Relaxed structures from a DFT study of Ge on Si's site next to Ge on Si's site in Si (Fd-3m)

They can include metastable forms, forms that only their symmetry keeps from distorting, and reference structures, such as a clean host or a free molecule. Many lattices were held, and may come from another functional. Learned potentials proposed many of the starting structures, and made any amorphous part.

A supercell with the defect (2 Ge and 214 Si atoms), relaxed in r2SCAN:
216
Lattice="16.3327 0 0 0 0 16.3327 0 -16.3327 0" pbc="T T T"
Si 0.681 -15.652 0.681
Si 6.126 -15.652 0.682
Si 11.568 -15.652 0.681
Si 3.403 -12.929 0.681
Si 8.847 -12.93 0.681
Si 14.29 -12.93 0.681
Si 0.681 -10.207 0.682
Si 6.125 -10.208 0.681
Si 11.568 -10.208 0.68
Si 3.403 -7.486 0.681
Si 8.846 -7.486 0.681
Si 14.29 -7.488 0.682
Si 0.68 -4.765 0.681
Si 6.125 -4.765 0.681
Si 11.568 -4.765 0.681
Si 3.403 -2.042 0.681
Si 8.845 -2.042 0.682
Si 14.29 -2.042 0.681
Si 4.765 -14.29 2.041
Si 10.208 -14.29 2.041
Si 15.652 -14.29 2.041
Si 2.043 -11.567 2.04
Si 7.486 -11.568 2.041
Si 12.93 -11.568 2.041
Si 4.765 -8.846 2.041
Si 10.208 -8.847 2.041
Si 15.652 -8.848 2.04
Si 2.042 -6.125 2.041
Si 7.486 -6.125 2.041
Si 12.929 -6.125 2.041
Si 4.765 -3.403 2.041
Si 10.206 -3.403 2.04
Si 15.652 -3.403 2.041
Si 2.042 -0.68 2.041
Si 7.487 -0.68 2.04
Si 12.93 -0.68 2.041
Si 3.403 -15.652 3.402
Si 8.846 -15.652 3.401
Si 14.291 -15.652 3.402
Si 0.68 -12.927 3.399
Si 6.125 -12.93 3.403
Si 11.568 -12.93 3.402
Si 3.403 -10.208 3.403
Si 8.846 -10.208 3.403
Si 14.29 -10.207 3.401
Si 0.681 -7.49 3.399
Si 6.125 -7.486 3.403
Si 11.568 -7.486 3.403
Si 3.403 -4.764 3.403
Si 8.846 -4.765 3.403
Si 14.29 -4.765 3.402
Si 0.681 -2.042 3.402
Si 6.129 -2.042 3.398
Si 11.565 -2.042 3.4
Si 2.042 -14.286 4.758
Si 7.486 -14.29 4.763
Si 12.93 -14.29 4.763
Si 4.765 -11.568 4.763
Si 10.208 -11.568 4.763
Si 15.652 -11.565 4.76
Si 2.042 -8.847 4.763
Si 7.486 -8.846 4.763
Si 12.93 -8.847 4.763
Si 4.764 -6.125 4.764
Si 10.208 -6.125 4.763
Si 15.652 -6.132 4.756
Si 2.042 -3.402 4.762
Si 7.486 -3.403 4.763
Si 12.926 -3.403 4.758
Si 4.772 -0.68 4.755
Si 10.205 -0.68 4.76
Si 15.653 -0.681 4.762
Si 6.125 -15.652 6.124
Si 11.564 -15.652 6.12
Si 0.681 -15.646 6.117
Si 3.403 -12.929 6.124
Si 8.846 -12.929 6.124
Si 14.29 -12.925 6.12
Si 0.68 -10.208 6.124
Si 6.125 -10.208 6.124
Si 11.568 -10.208 6.124
Si 3.403 -7.486 6.125
Si 8.846 -7.486 6.124
Si 14.29 -7.487 6.124
Si 0.68 -4.775 6.114
Si 6.125 -4.764 6.125
Si 11.568 -4.764 6.124
Si 3.414 -2.041 6.114
Si 8.846 -2.042 6.125
Si 14.284 -2.042 6.118
Si 4.769 -14.286 7.485
Si 10.207 -14.29 7.485
Si 15.652 -14.284 7.479
Si 2.042 -11.568 7.485
Si 7.487 -11.567 7.484
Si 12.929 -11.567 7.485
Si 4.765 -8.847 7.485
Si 10.207 -8.848 7.485
Si 15.652 -8.847 7.485
Si 2.042 -6.126 7.486
Si 7.486 -6.125 7.485
Si 12.926 -6.129 7.485
Si 4.765 -3.402 7.486
Si 10.208 -3.402 7.485
Si 15.631 -3.43 7.458
Si 2.07 -0.658 7.457
Si 7.486 -0.68 7.485
Si 12.923 -0.68 7.479
Si 8.846 -15.652 8.847
Si 3.41 -15.646 8.847
Si 14.263 -15.624 8.826
Si 0.68 -12.929 8.847
Si 6.128 -12.927 8.847
Si 11.561 -12.922 8.846
Si 3.403 -10.208 8.847
Si 8.845 -10.207 8.846
Si 14.29 -10.208 8.847
Si 0.681 -7.487 8.847
Si 6.129 -7.49 8.846
Si 11.565 -7.489 8.847
Si 3.414 -4.775 8.848
Si 8.846 -4.765 8.847
Si 14.285 -4.771 8.847
Ge 0.703 -2.063 8.824
Si 6.126 -2.042 8.847
Si 11.567 -2.041 8.847
Si 2.048 -14.284 10.207
Si 7.486 -14.29 10.208
Si 12.919 -14.279 10.207
Si 4.767 -11.566 10.208
Si 10.204 -11.564 10.208
Si 15.652 -11.567 10.208
Si 2.042 -8.847 10.208
Si 7.487 -8.848 10.208
Si 12.93 -8.847 10.208
Si 4.772 -6.132 10.208
Si 10.205 -6.128 10.208
Si 15.653 -6.126 10.207
Si 2.07 -3.43 10.229
Si 7.486 -3.403 10.208
Si 12.923 -3.409 10.208
Si 4.765 -0.681 10.207
Si 10.207 -0.68 10.208
Ge 15.63 -0.658 10.23
Si 6.125 -15.652 11.569
Si 11.567 -15.652 11.569
Si 0.702 -15.624 11.597
Si 3.407 -12.926 11.57
Si 8.846 -12.93 11.57
Si 14.291 -12.929 11.569
Si 0.681 -10.208 11.57
Si 6.126 -10.207 11.57
Si 11.568 -10.208 11.57
Si 3.403 -7.487 11.57
Si 8.845 -7.488 11.57
Si 14.291 -7.486 11.569
Si 0.68 -4.771 11.575
Si 6.126 -4.765 11.57
Si 11.564 -4.769 11.57
Si 14.262 -2.064 11.598
Si 3.41 -2.042 11.576
Si 8.846 -2.042 11.57
Si 4.765 -14.29 12.93
Si 10.208 -14.291 12.93
Si 15.653 -14.279 12.941
Si 2.043 -11.567 12.93
Si 7.486 -11.569 12.93
Si 12.93 -11.568 12.93
Si 4.765 -8.847 12.93
Si 10.208 -8.847 12.93
Si 15.652 -8.847 12.93
Si 2.042 -6.129 12.934
Si 7.486 -6.125 12.93
Si 12.93 -6.125 12.93
Si 4.769 -3.403 12.935
Si 10.207 -3.403 12.931
Si 15.652 -3.409 12.937
Si 2.049 -0.68 12.937
Si 7.486 -0.68 12.93
Si 12.919 -0.681 12.941
Si 3.407 -15.652 14.296
Si 8.846 -15.652 14.292
Si 14.291 -15.653 14.292
Si 0.681 -12.923 14.299
Si 6.125 -12.93 14.292
Si 11.569 -12.93 14.291
Si 3.403 -10.208 14.292
Si 8.847 -10.208 14.292
Si 14.29 -10.208 14.292
Si 0.68 -7.489 14.294
Si 6.125 -7.486 14.292
Si 11.568 -7.486 14.292
Si 3.403 -4.765 14.292
Si 8.846 -4.765 14.292
Si 14.29 -4.769 14.296
Si 0.68 -2.041 14.293
Si 6.128 -2.042 14.294
Si 11.561 -2.042 14.299
Si 2.043 -14.29 15.653
Si 7.486 -14.29 15.652
Si 12.93 -14.291 15.652
Si 4.765 -11.568 15.652
Si 10.208 -11.569 15.652
Si 15.652 -11.564 15.656
Si 2.043 -8.848 15.653
Si 7.486 -8.847 15.652
Si 12.93 -8.847 15.652
Si 4.765 -6.125 15.652
Si 10.208 -6.125 15.652
Si 15.652 -6.128 15.655
Si 2.042 -3.403 15.652
Si 7.487 -3.403 15.653
Si 12.929 -3.403 15.653
Si 4.767 -0.68 15.655
Si 10.204 -0.68 15.656
Si 15.652 -0.68 15.653
